Relaxed structures from a DFT study of an N vacancy near the interface of Al2O3 on GaN(0001)

They can include metastable forms and reference structures, such as a clean host or a free molecule. Learned potentials proposed many of the starting structures, and made any amorphous part.

A periodic cell (Al52Ga75H4N74O79, charge +4, net moment 1 μB), relaxed in r2SCAN:
284
Lattice="11.4785 0 0 -0.4415 11.47 0 -0.3313 -0.3754 23.6772" pbc="T T T"
N 0.783 10.102 0.04
N 8.732 2.464 0.105
N 2.52 4.009 0.058
N 10.948 4.787 0.114
N 6.529 0.19 0.237
N 0.319 1.699 0.196
N 4.719 6.275 0.187
N 6.949 8.583 0.158
N 3.892 9.371 0.19
N 1.661 7.071 0.255
N 10.038 7.859 0.296
N 9.145 10.9 0.29
N 7.837 5.517 0.584
Ga 5.135 1.485 0.666
Ga 2.145 2.203 0.688
Ga 7.316 3.676 0.662
Ga 4.295 4.471 0.747
Ga 2.533 10.638 0.736
Ga 10.464 3.016 0.773
Ga 1.228 5.244 0.788
Ga 9.661 6.046 0.811
Ga 6.468 6.837 0.795
Ga 3.449 7.589 0.823
Ga 0.338 8.381 0.835
Ga 5.647 9.855 0.828
Ga 10.957 11.348 0.798
Ga 8.292 0.735 0.856
Ga 8.673 9.103 0.895
N 5.166 1.445 2.67
N 2.1 2.21 2.669
N 10.488 2.981 2.733
N 7.364 3.646 2.718
N 4.298 4.496 2.72
N 1.222 5.267 2.741
Ga 7.826 5.49 2.718
N 2.529 10.628 2.708
N 10.943 11.382 2.748
N 8.283 0.692 2.792
N 9.659 6.038 2.809
N 6.473 6.839 2.797
N 3.417 7.571 2.766
N 0.34 8.342 2.777
N 8.712 9.098 2.825
N 5.638 9.87 2.775
Ga 3.414 0.939 3.33
Ga 0.348 1.703 3.349
Ga 5.607 3.21 3.336
Ga 2.537 3.978 3.349
Ga 6.497 0.199 3.362
Ga 8.728 2.474 3.383
Ga 10.948 4.747 3.391
Ga 4.729 6.277 3.364
Ga 1.655 7.051 3.384
Ga 10.052 7.825 3.4
Ga 6.947 8.595 3.417
Ga 3.855 9.367 3.363
Ga 0.788 10.123 3.394
Ga 9.175 10.892 3.399
N 6.517 0.196 5.334
N 3.414 0.944 5.301
N 0.34 1.7 5.32
N 5.63 3.244 5.308
N 2.532 3.987 5.319
N 4.747 6.286 5.327
N 1.65 7.046 5.345
N 3.859 9.362 5.326
N 0.775 10.114 5.348
N 8.741 2.487 5.358
N 10.934 4.748 5.354
N 10.045 7.822 5.36
N 6.971 8.597 5.37
N 9.177 10.891 5.367
Ga 5.162 1.441 5.947
Ga 4.291 4.503 5.942
Ga 11.393 -0.075 5.99
Ga 8.283 0.672 5.98
Ga 2.096 2.205 5.971
Ga 10.523 2.962 5.99
Ga 7.364 3.64 5.992
Ga 1.244 5.266 5.995
Ga 9.751 6.071 6.029
Ga 6.417 6.897 6.004
Ga 3.404 7.587 5.958
Ga 0.358 8.342 5.999
Ga 8.742 9.109 5.997
Ga 5.609 9.89 5.96
Ga 2.535 10.636 5.972
N 5.162 1.46 7.897
N 2.09 2.205 7.934
N 10.529 2.964 7.949
N 7.402 3.762 7.911
N 4.305 4.518 7.878
N 9.603 6.028 7.932
N 6.535 6.823 7.908
N 3.424 7.577 7.905
N 0.342 8.318 7.95
N 8.761 9.096 7.949
N 5.624 9.881 7.91
N 2.526 10.629 7.924
N -0.073 -0.092 7.957
N 8.289 0.681 7.975
N 1.216 5.269 7.962
Ga 6.465 0.197 8.521
Ga 8.759 2.497 8.506
Ga 5.602 3.24 8.514
Ga 2.563 3.98 8.546
Ga 4.745 6.298 8.51
Ga 6.974 8.637 8.538
Ga 3.851 9.365 8.545
Ga 3.404 0.93 8.58
Ga 0.356 1.669 8.632
Ga 10.922 4.754 8.595
Ga 7.839 5.551 8.571
Ga 1.676 7.063 8.583
Ga 10.072 7.806 8.61
Ga 0.792 10.086 8.625
Ga 9.223 10.866 8.562
N 5.623 3.253 10.434
N 4.785 6.323 10.425
N 6.473 0.253 10.524
N 3.395 0.918 10.531
N 8.756 2.493 10.489
N 2.604 3.978 10.499
N 7.819 5.549 10.523
N 6.984 8.678 10.461
N 3.855 9.384 10.48
N 0.343 1.635 10.621
N 10.881 4.761 10.556
N 1.703 7.041 10.559
N 10.065 7.763 10.551
N 0.786 10.026 10.591
N 9.215 10.9 10.591
Ga 8.276 0.695 10.738
Ga 7.368 3.753 11.031
Ga 1.24 5.229 11.003
Ga 10.521 2.953 11.142
Ga 4.368 4.564 11.083
Ga 6.507 6.878 11.095
Ga 3.49 7.598 11.092
Ga 8.762 9.091 11.122
Ga 5.618 9.907 11.089
Ga 5.114 1.531 11.169
Ga 2.125 2.215 11.183
Ga 2.533 10.605 11.208
Ga -0.035 -0.18 11.346
Ga 9.545 6.029 11.295
Ga 0.344 8.237 11.259
O 7.315 3.312 12.831
O 1.134 5.037 12.824
O 4.801 4.759 12.928
O 6.602 7.403 12.85
O 3.921 7.54 12.88
O 9.071 8.98 12.94
O 5.365 10.058 12.898
O 4.782 1.887 12.954
O 1.846 2.435 13.009
O 10.424 3.029 13.067
O 9.047 6.118 13.144
O 0.225 7.84 13.146
O 2.544 10.784 13.079
O -0.273 10.747 13.15
H 8.567 0.49 13.721
Al 5.611 3.26 13.744
Al 8.156 7.672 13.694
Al 8.754 3.008 13.821
Al 0.565 3.607 13.788
Al 5.316 8.428 13.824
Al 4.083 6.097 13.892
Al 0.886 6.388 13.932
Al 4.132 10.93 13.961
Al 10.59 9.157 14.095
Al 1.173 11.055 14.345
O 8.754 1.173 14.385
Al 2.892 2.325 14.455
O 2.484 6.179 14.728
O -0.228 5.231 14.829
Al 9.397 5.749 14.93
O 6.973 8.656 14.863
O 5.537 0.472 15.036
O 4.194 3.474 14.985
O 4.265 9.445 14.975
O 5.103 6.878 15.067
O 9.644 7.64 15.092
O 3.108 0.664 15.163
O 6.805 2.892 15.177
O 9.004 4.023 15.164
O 0.701 9.524 15.218
O 9.438 10.252 15.216
O 0.545 0.706 15.306
O 1.435 3.105 15.312
Al 10.308 0.45 15.382
Al 6.945 1.173 15.683
O 7.554 5.958 15.662
Al 7.957 9.671 15.962
Al 6.511 7.338 16.135
Al 7.472 4.232 16.255
Al 4.458 0.825 16.534
Al 2.497 6.53 16.462
O 7.312 11.199 16.527
O 10.254 1.646 16.643
Al 0.682 2.048 16.641
Al -0.063 5.167 16.635
Al 4.264 3.926 16.695
Al 4.107 9.18 16.669
O 0.773 6.697 16.766
O 2.666 8.221 16.845
O 9.787 5.845 16.912
Al 0.963 8.92 16.875
Al 9.598 7.632 17.035
O 7.959 8.305 17.089
O 6.107 1.445 17.262
O 3.76 2.346 17.295
O 5.881 4.474 17.252
O 3.176 5.192 17.379
O 5.358 8.076 17.363
O 10.728 8.924 17.425
O 0.14 3.653 17.482
O 3.99 10.754 17.483
O 8.504 3.843 17.725
Al 9.512 2.46 17.995
Al 7.129 0.367 18.116
O 1.475 1.412 18.137
O 1.526 9.805 18.45
Al 9.092 5.376 18.615
O 8.501 1.185 18.731
Al 3.304 2.318 19.013
Al 5.844 4.629 19.045
O 9.662 7.187 18.971
Al 5.073 7.68 19.071
Al 10.286 9.36 19.099
Al 1.541 -0.042 19.173
O 8.682 10.135 19.349
O 5.916 10.761 19.257
O -0.635 11.061 19.283
O 10.549 2.228 19.428
Al 0.323 3.483 19.361
O 2.151 3.682 19.392
O 10.692 4.961 19.427
Al 2.913 5.333 19.38
O 4.645 5.997 19.357
O 1.637 6.636 19.427
O 3.742 8.802 19.449
Al 4.093 10.637 19.386
O 7.484 5.237 19.538
O 3.388 0.584 19.586
Al 9.865 0.529 19.687
O 4.831 3.288 19.656
Al 1.925 8.442 19.652
Al -0.23 6.675 19.823
Al 7.13 9.655 19.869
O 6.51 8.06 19.956
O 0.077 8.5 20.073
O 1.572 -0.296 21.122
O 6.725 2.088 21.317
O 0.509 3.629 21.297
O 3.066 5.145 21.298
Al 7.594 5.153 21.324
O 3.97 10.619 21.333
O 9.319 0.652 21.41
O 3.404 2.287 21.511
Al 5.241 2.951 21.539
O 2.015 8.631 21.474
O 8.898 3.915 21.581
O 5.861 4.797 21.601
O 10.748 6.32 21.553
O 7.253 9.736 21.639
Al 3.149 0.453 21.668
O 4.821 7.634 21.749
Al 2.224 3.647 21.831
O 7.988 6.843 21.781
O 10.009 9.262 21.75
Al 0.462 9.591 21.769
Al 8.325 2.14 21.899
Al 10.588 4.529 21.909
Al 6.614 8.06 21.901
Al 4.486 5.896 22.009
Al 3.645 8.995 22.006
Al 9.606 7.529 22.149
Al 8.759 10.489 22.145
H 6.233 -0.219 22.893
H -0.038 1.302 22.851
H 1.335 6.732 22.912
N 3.076 0.52 23.644
N 5.237 2.867 23.636

A periodic cell (Al52Ga75H4N74O79, charge +3), relaxed in HSE06:
284
Lattice="11.4785 0 0 -0.4415 11.47 0 -0.3313 -0.3754 23.6772" pbc="T T T"
N 0.787 10.1 0.035
N 8.737 2.463 0.098
N 2.524 4.008 0.062
N 10.951 4.788 0.098
N 6.532 0.19 0.231
N 0.325 1.698 0.19
N 4.722 6.277 0.176
N 6.953 8.581 0.154
N 3.895 9.37 0.18
N 1.664 7.07 0.253
N 10.041 7.855 0.289
N 9.15 10.895 0.278
Ga 7.319 3.67 0.643
N 7.84 5.516 0.6
Ga 5.137 1.485 0.656
Ga 2.15 2.201 0.68
Ga 4.298 4.473 0.737
Ga 2.537 10.636 0.722
Ga 8.298 0.73 0.837
Ga 10.47 3.017 0.756
Ga 1.229 5.241 0.775
Ga 9.671 6.043 0.795
Ga 6.466 6.838 0.781
Ga 3.452 7.59 0.808
Ga 0.341 8.381 0.824
Ga 5.648 9.855 0.813
Ga 10.962 11.347 0.784
Ga 8.677 9.1 0.879
N 5.167 1.442 2.662
N 2.103 2.208 2.665
N 10.494 2.98 2.722
N 7.369 3.644 2.719
N 4.303 4.496 2.718
N 1.226 5.263 2.735
Ga 7.829 5.486 2.668
N 2.533 10.625 2.699
N 10.948 11.382 2.735
N 8.289 0.685 2.775
N 9.66 6.031 2.809
N 6.477 6.833 2.8
N 3.418 7.571 2.758
N 0.343 8.342 2.769
N 8.716 9.09 2.813
N 5.638 9.869 2.763
Ga 6.5 0.199 3.345
Ga 3.415 0.935 3.32
Ga 0.351 1.7 3.345
Ga 5.611 3.205 3.318
Ga 2.543 3.974 3.34
Ga 4.729 6.278 3.35
Ga 8.735 2.467 3.36
Ga 10.954 4.742 3.379
Ga 1.655 7.048 3.372
Ga 10.056 7.82 3.382
Ga 6.948 8.597 3.398
Ga 3.857 9.366 3.355
Ga 0.792 10.124 3.382
Ga 9.183 10.884 3.382
N 6.519 0.211 5.31
N 3.406 0.936 5.29
N 0.341 1.699 5.313
N 8.763 2.46 5.33
N 5.621 3.23 5.296
N 2.553 3.975 5.311
N 10.96 4.73 5.348
N 4.725 6.286 5.318
N 1.636 7.04 5.336
N 10.057 7.83 5.347
N 3.862 9.361 5.32
N 0.783 10.123 5.334
N 9.195 10.868 5.34
N 6.971 8.626 5.353
Ga -0.083 -0.075 6
Ga 8.306 0.624 5.973
Ga 5.136 1.414 5.957
Ga 2.095 2.196 5.979
Ga 10.527 2.948 6.015
Ga 4.299 4.496 5.958
Ga 1.285 5.245 6.002
Ga 3.367 7.597 5.962
Ga 0.378 8.373 5.999
Ga 8.75 9.108 6.011
Ga 5.602 9.934 5.967
Ga 2.536 10.637 5.977
Ga 7.313 3.362 6.068
Ga 9.996 6.132 6.105
Ga 6.238 7.076 6.07
N -0.073 -0.096 7.949
N 8.295 0.671 7.914
N 5.175 1.453 7.891
N 2.096 2.199 7.932
N 7.413 3.74 7.896
N 4.307 4.512 7.881
N 9.617 6.023 7.93
N 6.537 6.818 7.893
N 3.425 7.574 7.9
N 0.346 8.313 7.941
N 8.767 9.095 7.94
N 5.632 9.884 7.902
N 2.533 10.628 7.918
N 10.525 2.95 7.954
N 1.216 5.261 7.96
Ga 5.601 3.23 8.541
Ga 4.736 6.288 8.531
Ga 6.511 0.207 8.574
Ga 3.415 0.927 8.596
Ga 8.767 2.433 8.578
Ga 2.563 3.968 8.567
Ga 10.927 4.723 8.629
Ga 7.843 5.531 8.562
Ga 1.674 7.059 8.6
Ga 10.074 7.823 8.635
Ga 6.987 8.654 8.559
Ga 3.859 9.37 8.556
Ga 0.794 10.09 8.633
Ga 9.206 10.889 8.607
Ga 0.36 1.658 8.652
N 5.636 3.256 10.436
N 4.788 6.319 10.425
N 6.493 0.249 10.503
N 3.4 0.924 10.535
N 8.747 2.458 10.483
N 2.605 3.974 10.509
N 7.819 5.537 10.497
N 6.991 8.67 10.462
N 3.856 9.377 10.48
N 9.22 10.89 10.538
N 0.349 1.633 10.628
N 10.882 4.745 10.568
N 1.704 7.031 10.562
N 10.073 7.757 10.554
N 0.804 10.017 10.582
Ga 1.236 5.219 11.026
Ga 7.397 3.722 11.059
Ga 4.378 4.553 11.096
Ga 6.516 6.871 11.093
Ga 3.494 7.595 11.103
Ga 8.776 9.117 11.123
Ga 5.628 9.927 11.083
Ga 8.281 0.674 11.19
Ga 5.149 1.514 11.173
Ga 2.127 2.208 11.216
Ga 10.485 2.923 11.17
Ga 2.54 10.612 11.221
Ga 9.54 6.024 11.292
Ga 0.348 8.239 11.279
Ga -0.503 11.269 11.322
H 8.317 0.641 12.726
O 1.121 5.03 12.84
O 6.604 7.394 12.84
O 4.79 1.93 12.927
O 7.32 3.36 12.86
O 4.79 4.778 12.92
O 3.907 7.513 12.887
O 9.089 8.964 12.932
O 5.332 10.006 12.884
O 1.831 2.45 13.039
O 10.4 3.001 13.08
O 9.042 6.136 13.124
O -0.237 10.707 13.103
O 2.558 10.826 13.089
O 0.241 7.844 13.16
Al 5.603 3.286 13.74
Al 8.158 7.676 13.683
Al 0.515 3.595 13.797
Al 5.312 8.398 13.821
Al 8.72 2.887 13.887
Al 4.061 6.08 13.916
Al 0.866 6.38 13.947
Al 4.157 10.902 13.954
Al 10.583 9.2 14.09
Al 1.141 11.118 14.325
Al 2.837 2.37 14.515
O 8.676 1.32 14.754
O -0.266 5.221 14.81
O 2.462 6.193 14.751
Al 9.363 5.734 14.905
O 6.98 8.631 14.852
O 5.546 0.474 15.007
O 4.118 3.557 14.969
O 4.262 9.427 14.978
O 5.102 6.873 15.064
O 9.655 7.625 15.089
O 3.065 0.717 15.203
O 0.445 0.766 15.21
O 6.678 2.958 15.191
O 8.977 4.027 15.153
O 0.716 9.595 15.229
O 9.46 10.248 15.227
Al 10.168 0.503 15.383
O 1.368 3.135 15.353
Al 7.039 1.162 15.586
O 7.551 5.956 15.655
Al 7.974 9.647 15.939
Al 6.52 7.332 16.126
Al 7.465 4.221 16.235
Al 4.519 0.837 16.495
Al 2.457 6.507 16.494
Al 0.639 1.991 16.648
Al -0.101 5.084 16.606
O 7.261 11.093 16.556
Al 4.298 3.943 16.682
Al 4.094 9.168 16.667
O 10.345 1.477 16.839
O 0.765 6.557 16.829
O 9.774 5.823 16.919
O 2.622 8.22 16.858
Al 0.985 9.047 16.881
Al 9.626 7.612 17.003
O 7.982 8.279 17.077
O 6.156 1.442 17.199
O 3.806 2.355 17.271
O 5.889 4.51 17.269
O 3.21 5.198 17.408
O 5.348 8.063 17.36
O 10.77 8.896 17.431
O 0.054 3.597 17.514
O 3.992 10.758 17.471
O 8.506 3.819 17.727
Al 9.523 2.444 18.021
Al 7.133 0.352 18.071
O 1.521 1.428 18.159
O 1.545 9.841 18.471
Al 9.096 5.359 18.599
O 8.482 1.171 18.755
Al 3.245 2.303 18.941
Al 5.837 4.635 19.044
O 9.686 7.18 18.973
Al 5.075 7.685 19.067
Al 10.293 9.343 19.092
Al 1.54 -0.029 19.206
O 5.914 10.774 19.255
O -0.629 11.05 19.297
Al 0.302 3.467 19.374
O 2.132 3.68 19.392
Al 2.923 5.321 19.371
O 4.651 6.01 19.398
O 8.698 10.118 19.387
Al 4.095 10.649 19.362
O 10.528 2.219 19.496
O 10.674 4.944 19.479
O 7.486 5.234 19.533
O 1.652 6.636 19.451
O 3.746 8.809 19.451
O 3.393 0.598 19.606
Al 1.931 8.442 19.646
Al 9.855 0.511 19.68
O 4.805 3.306 19.657
Al -0.218 6.668 19.807
Al 7.124 9.671 19.865
O 6.506 8.075 19.959
O 0.09 8.504 20.075
O 1.577 -0.288 21.135
O 6.72 2.108 21.333
O 0.519 3.622 21.314
O 3.072 5.135 21.302
Al 7.597 5.151 21.304
O 3.976 10.624 21.331
O 9.31 0.641 21.415
O 3.415 2.288 21.546
Al 5.228 2.96 21.51
O 2.021 8.639 21.47
O 8.892 3.92 21.593
O 5.871 4.8 21.61
O 10.764 6.331 21.555
O 7.251 9.733 21.64
Al 3.163 0.458 21.655
Al 2.233 3.642 21.826
O 7.99 6.838 21.782
O 4.826 7.64 21.756
O 10.02 9.254 21.759
Al 0.468 9.589 21.755
Al 8.327 2.138 21.884
Al 10.59 4.537 21.872
Al 6.618 8.06 21.887
Al 4.492 5.897 21.986
Al 3.65 9.002 21.988
Al 9.611 7.525 22.136
Al 8.764 10.478 22.128
H -0.03 1.304 22.848
H 6.232 -0.222 22.889
H 1.333 6.73 22.912
N 3.08 0.519 23.645
N 5.24 2.869 23.647

A periodic cell (Al52Ga75H4N74O79, charge +2, net moment 1 μB), relaxed in HSE06:
284
Lattice="11.4785 0 0 -0.4415 11.47 0 -0.3313 -0.3754 23.6772" pbc="T T T"
N 0.788 10.1 0.044
N 8.738 2.463 0.104
N 2.523 4.01 0.074
N 10.953 4.788 0.109
N 6.533 0.19 0.241
N 0.326 1.699 0.201
N 4.722 6.278 0.181
N 6.954 8.582 0.157
N 3.896 9.371 0.191
N 1.665 7.071 0.263
N 10.044 7.856 0.293
N 9.151 10.896 0.286
N 7.842 5.517 0.592
Ga 5.14 1.488 0.673
Ga 2.151 2.201 0.699
Ga 7.321 3.676 0.661
Ga 2.538 10.637 0.74
Ga 10.469 3.017 0.772
Ga 4.301 4.475 0.752
Ga 1.228 5.243 0.795
Ga 9.666 6.044 0.811
Ga 6.471 6.835 0.794
Ga 3.455 7.589 0.825
Ga 0.341 8.38 0.84
Ga 5.652 9.853 0.83
Ga 10.962 11.347 0.8
Ga 8.299 0.732 0.853
Ga 8.678 9.099 0.892
N 5.17 1.444 2.672
N 2.105 2.208 2.676
N 10.493 2.981 2.73
N 7.368 3.645 2.714
N 4.303 4.496 2.724
N 1.224 5.264 2.747
Ga 7.83 5.489 2.716
N 2.534 10.626 2.711
N 10.948 11.381 2.746
N 8.288 0.689 2.785
N 9.663 6.035 2.806
N 6.476 6.837 2.794
N 3.421 7.569 2.768
N 0.343 8.341 2.779
N 8.716 9.093 2.819
N 5.641 9.867 2.772
Ga 3.42 0.937 3.341
Ga 5.614 3.209 3.344
Ga 6.501 0.197 3.365
Ga 0.35 1.701 3.359
Ga 8.732 2.473 3.383
Ga 2.542 3.977 3.359
Ga 10.95 4.744 3.402
Ga 4.734 6.277 3.374
Ga 1.658 7.049 3.393
Ga 10.055 7.821 3.406
Ga 6.951 8.593 3.422
Ga 3.861 9.365 3.373
Ga 0.792 10.122 3.403
Ga 9.18 10.887 3.4
N 6.518 0.193 5.322
N 3.418 0.941 5.305
N 0.342 1.698 5.322
N 8.747 2.482 5.342
N 5.635 3.238 5.31
N 2.539 3.984 5.324
N 4.751 6.285 5.331
N 1.654 7.042 5.348
N 3.865 9.36 5.329
N 0.78 10.112 5.349
N 10.938 4.743 5.359
N 10.051 7.817 5.36
N 6.973 8.597 5.366
N 9.185 10.883 5.352
Ga 11.392 -0.078 6.005
Ga 8.289 0.662 5.981
Ga 5.168 1.432 5.965
Ga 2.099 2.2 5.985
Ga 10.519 2.955 6.01
Ga 7.367 3.599 6.015
Ga 4.299 4.498 5.956
Ga 1.248 5.26 6.009
Ga 9.767 6.072 6.047
Ga 6.415 6.906 6.018
Ga 3.406 7.585 5.97
Ga 0.362 8.342 6.007
Ga 8.747 9.109 6.008
Ga 5.616 9.896 5.976
Ga 2.539 10.635 5.984
N 8.293 0.673 7.923
N 5.175 1.452 7.902
N 2.095 2.2 7.939
N 7.413 3.746 7.911
N 4.308 4.513 7.885
N 9.609 6.024 7.939
N 6.54 6.815 7.909
N 3.426 7.575 7.909
N 0.347 8.314 7.95
N 8.765 9.097 7.943
N 5.632 9.884 7.913
N 2.532 10.629 7.927
N -0.074 -0.094 7.955
N 10.522 2.952 7.955
N 1.216 5.262 7.969
Ga 5.615 3.232 8.529
Ga 4.749 6.295 8.518
Ga 6.982 8.639 8.546
Ga 6.512 0.206 8.573
Ga 3.418 0.93 8.595
Ga 0.355 1.664 8.648
Ga 8.752 2.444 8.565
Ga 2.565 3.973 8.563
Ga 10.917 4.736 8.613
Ga 7.842 5.532 8.578
Ga 1.676 7.059 8.597
Ga 10.071 7.811 8.619
Ga 3.861 9.368 8.557
Ga 0.792 10.088 8.631
Ga 9.2 10.888 8.602
N 5.634 3.256 10.437
N 4.786 6.32 10.425
N 6.492 0.25 10.51
N 3.399 0.925 10.54
N 8.744 2.461 10.482
N 2.603 3.975 10.512
N 7.817 5.536 10.52
N 6.99 8.669 10.461
N 3.855 9.378 10.486
N 9.219 10.891 10.539
N 0.347 1.635 10.631
N 10.88 4.747 10.566
N 1.702 7.031 10.567
N 10.072 7.757 10.552
N 0.803 10.019 10.586
Ga 1.232 5.219 11.018
Ga 7.394 3.721 11.059
Ga 4.378 4.555 11.088
Ga 6.514 6.872 11.089
Ga 3.494 7.593 11.099
Ga 8.775 9.115 11.113
Ga 5.631 9.926 11.078
Ga 8.282 0.677 11.185
Ga 5.147 1.517 11.171
Ga 2.125 2.211 11.213
Ga 10.48 2.927 11.159
Ga 2.54 10.614 11.22
Ga 9.539 6.024 11.287
Ga 0.345 8.239 11.271
Ga -0.506 11.271 11.316
H 8.326 0.653 12.722
O 1.117 5.029 12.84
O 6.598 7.393 12.843
O 4.79 1.927 12.934
O 7.317 3.359 12.867
O 4.782 4.776 12.922
O 3.901 7.512 12.89
O 9.086 8.966 12.931
O 5.335 10.001 12.885
O 1.83 2.45 13.043
O 10.4 3 13.08
O 9.041 6.14 13.131
O -0.239 10.708 13.104
O 2.56 10.831 13.096
O 0.239 7.849 13.164
Al 5.602 3.289 13.739
Al 8.154 7.677 13.676
Al 0.513 3.593 13.792
Al 5.308 8.392 13.817
Al 8.723 2.887 13.881
Al 4.052 6.077 13.917
Al 0.86 6.38 13.941
Al 4.164 10.896 13.949
Al 10.581 9.201 14.082
Al 1.139 11.125 14.32
Al 2.835 2.377 14.519
O 8.67 1.324 14.761
O -0.271 5.226 14.812
O 2.452 6.197 14.757
Al 9.358 5.736 14.905
O 6.978 8.627 14.855
O 5.539 0.469 15.012
O 4.114 3.563 14.976
O 4.261 9.423 14.98
O 5.096 6.868 15.067
O 9.656 7.627 15.095
O 3.054 0.729 15.218
O 0.438 0.772 15.201
O 6.666 2.959 15.201
O 8.974 4.025 15.154
O 0.718 9.608 15.236
O 9.457 10.247 15.227
Al 10.163 0.501 15.38
O 1.36 3.14 15.359
Al 7.033 1.163 15.588
O 7.546 5.952 15.662
Al 7.973 9.644 15.94
Al 6.516 7.329 16.126
Al 7.464 4.218 16.241
Al 4.511 0.836 16.498
Al 2.447 6.501 16.501
Al 0.636 1.982 16.646
Al -0.113 5.068 16.606
O 7.258 11.09 16.556
Al 4.304 3.944 16.69
Al 4.088 9.163 16.668
O 10.344 1.455 16.847
O 9.767 5.822 16.922
O 0.764 6.523 16.864
O 2.61 8.218 16.859
Al 0.986 9.072 16.887
Al 9.629 7.612 17.004
O 7.983 8.278 17.08
O 6.152 1.436 17.203
O 3.81 2.357 17.282
O 5.893 4.507 17.284
O 3.219 5.202 17.413
O 5.344 8.061 17.361
O 10.775 8.896 17.436
O 0.025 3.577 17.514
O 3.986 10.754 17.472
O 8.508 3.815 17.732
Al 9.538 2.445 18.021
Al 7.138 0.351 18.073
O 1.517 1.422 18.157
O 1.548 9.848 18.48
Al 9.095 5.359 18.603
O 8.485 1.175 18.755
Al 3.254 2.308 18.953
O 9.688 7.185 18.976
Al 5.841 4.634 19.061
Al 5.074 7.685 19.07
Al 10.29 9.336 19.1
Al 1.538 -0.025 19.216
O 5.913 10.776 19.257
O -0.63 11.044 19.308
Al 0.301 3.468 19.38
O 2.129 3.682 19.381
Al 2.925 5.32 19.377
O 4.653 6.01 19.404
O 3.745 8.809 19.448
O 8.695 10.117 19.381
Al 4.092 10.649 19.365
O 10.533 2.215 19.505
O 10.681 4.947 19.468
O 7.492 5.231 19.546
O 1.66 6.637 19.464
O 3.393 0.6 19.61
Al 9.853 0.509 19.684
O 4.803 3.307 19.668
Al 1.932 8.443 19.654
Al -0.214 6.666 19.808
Al 7.122 9.672 19.87
O 6.504 8.077 19.962
O 0.094 8.501 20.079
O 1.577 -0.285 21.142
O 6.723 2.115 21.334
O 0.522 3.63 21.317
O 3.075 5.129 21.307
Al 7.601 5.151 21.323
O 3.974 10.623 21.334
O 9.306 0.639 21.417
O 3.409 2.289 21.55
Al 5.23 2.962 21.531
O 2.023 8.645 21.476
O 8.9 3.919 21.599
O 5.871 4.803 21.61
O 10.763 6.328 21.554
O 7.254 9.735 21.643
Al 3.163 0.459 21.67
Al 2.233 3.644 21.848
O 7.993 6.844 21.782
O 4.824 7.642 21.759
O 10.02 9.256 21.759
Al 0.469 9.593 21.767
Al 8.328 2.14 21.895
Al 10.594 4.537 21.893
Al 6.618 8.062 21.897
Al 4.491 5.898 21.996
Al 3.65 9.005 22.004
Al 9.614 7.525 22.144
Al 8.764 10.479 22.139
H 6.233 -0.221 22.899
H -0.027 1.303 22.859
H 1.335 6.729 22.922
N 5.241 2.87 23.649
N 3.082 0.519 23.655
